Relaxed point defects in Ca4Sb3 (I-43d)

Each is one defect in a periodic cell, named by the atoms that it adds and removes. Nearby atoms may have rearranged, and its site needn't be the most stable one. Unless it was free, the lattice is the bulk crystal's, which may come from another functional.

One Ca vacancy (Ca31Sb24), relaxed in r2SCAN:
55
Lattice="9.4733 9.4733 0 0 -9.4733 9.4733 9.4733 0 -9.4733" pbc="T T T"
Ca 15.978 7.826 -7.83
Sb 15.476 4.778 -7.172
Ca 12.525 3.022 -6.394
Sb 9.469 2.498 -5.807
Ca 10.259 -0.536 -5.689
Ca 18.229 5.371 -5.282
Sb 7.29 -1.217 -4.825
Sb 11.855 6.095 -4.749
Ca 13.785 8.738 -4.226
Ca 14.9 5.401 -4.076
Ca 13.543 -0.749 -4.047
Sb 14.139 2.378 -3.586
Ca 7.791 1.652 -3.065
Ca 17.117 1.748 -3.134
Ca 11.1 3.057 -3.074
Sb 10.645 -0.016 -2.463
Sb 8.263 -4.774 -2.292
Sb 8.26 4.706 -2.316
Ca 11.062 -3.05 -1.747
Ca 7.781 -1.683 -1.713
Ca 11.165 6.277 -1.742
Sb 4.689 -2.324 -1.304
Sb 14.086 -2.469 -1.21
Ca 13.463 0.703 -0.838
Ca 5.457 3.955 -0.729
Ca 14.881 4.118 -0.716
Ca 4.107 0.615 -0.576
Sb 11.742 -6.203 -0.025
Sb 7.156 1.138 -0.011
Sb 16.622 1.162 0.013
Sb 11.8 3.614 -0.007
Ca 10.223 0.669 0.602
Sb 9.83 7.878 0.649
Ca 8.751 3.894 0.707
Ca 8.783 -5.507 0.795
Sb 9.547 -2.41 1.127
Ca 3.175 -3.001 1.569
Ca 12.606 -2.987 1.667
Ca 6.525 -1.685 1.694
Sb 13.184 0.063 2.228
Sb 5.939 -4.737 2.35
Sb 3.762 -0.012 2.447
Ca 6.448 1.695 3.032
Ca 12.558 3.069 3.012
Ca 6.471 -7.777 3.117
Sb 9.52 2.316 3.617
Ca 10.249 -0.712 3.819
Ca 8.78 -3.966 4.104
Sb 2.315 -3.517 4.595
Sb 7.229 -1.133 4.759
Ca 5.351 -4.136 5.393
Sb 4.628 -7.201 5.956
Ca 1.627 -6.309 6.31
Ca 7.56 -1.816 7.72
Sb 0.441 -8.561 8.677

One Sb vacancy (Ca32Sb23), relaxed in r2SCAN:
55
Lattice="9.4733 9.4733 0 0 -9.4733 9.4733 9.4733 0 -9.4733" pbc="T T T"
Ca 9.981 0.743 -8.892
Ca 15.941 7.817 -7.819
Sb 15.452 4.785 -7.097
Ca 12.582 3.267 -6.362
Sb 9.603 2.281 -5.959
Ca 18.256 5.423 -5.419
Ca 9.981 -0.743 -5.317
Sb 7.007 -1.197 -4.712
Sb 11.846 5.949 -4.727
Ca 13.449 8.766 -4.068
Ca 14.908 5.444 -4.024
Ca 13.47 -0.743 -3.838
Sb 14.176 2.312 -3.695
Ca 17.269 1.686 -3.055
Ca 11.14 3.036 -3.076
Ca 7.763 1.671 -2.987
Sb 8.289 -4.737 -2.368
Sb 8.289 4.737 -2.368
Sb 10.6 -0.008 -2.32
Ca 11.144 -3.081 -1.661
Ca 7.795 -1.686 -1.682
Ca 11.14 6.438 -1.661
Sb 14.205 -2.378 -1.156
Sb 4.702 -2.312 -1.042
Ca 3.997 0.743 -0.899
Ca 13.449 0.707 -0.669
Ca 5.439 4.029 -0.667
Ca 14.908 4.029 -0.712
Sb 16.481 1.197 -0.025
Sb 11.846 3.524 -0.01
Sb 11.876 -6.063 0.056
Sb 6.975 1.146 0.088
Ca 8.783 -5.423 0.683
Ca 10.111 0.714 0.712
Ca 8.816 4.118 0.697
Sb 9.571 -2.393 1.171
Sb 9.603 7.193 1.223
Ca 3.108 -3.267 1.625
Ca 6.597 -1.787 1.626
Ca 12.603 -3.037 1.661
Sb 5.978 -4.785 2.36
Sb 13.026 0 2.368
Ca 6.467 -7.817 3.083
Ca 6.597 1.787 3.111
Ca 12.603 3.037 3.075
Sb 9.571 2.393 3.566
Ca 8.816 -4.118 4.039
Ca 10.111 -0.714 4.025
Sb 6.975 -1.146 4.649
Sb 2.403 -3.41 4.68
Ca 5.439 -4.029 5.404
Sb 4.732 -7.095 5.892
Ca 1.67 -6.393 6.397
Sb 10.6 0.008 7.057
Ca 7.763 -1.671 7.723
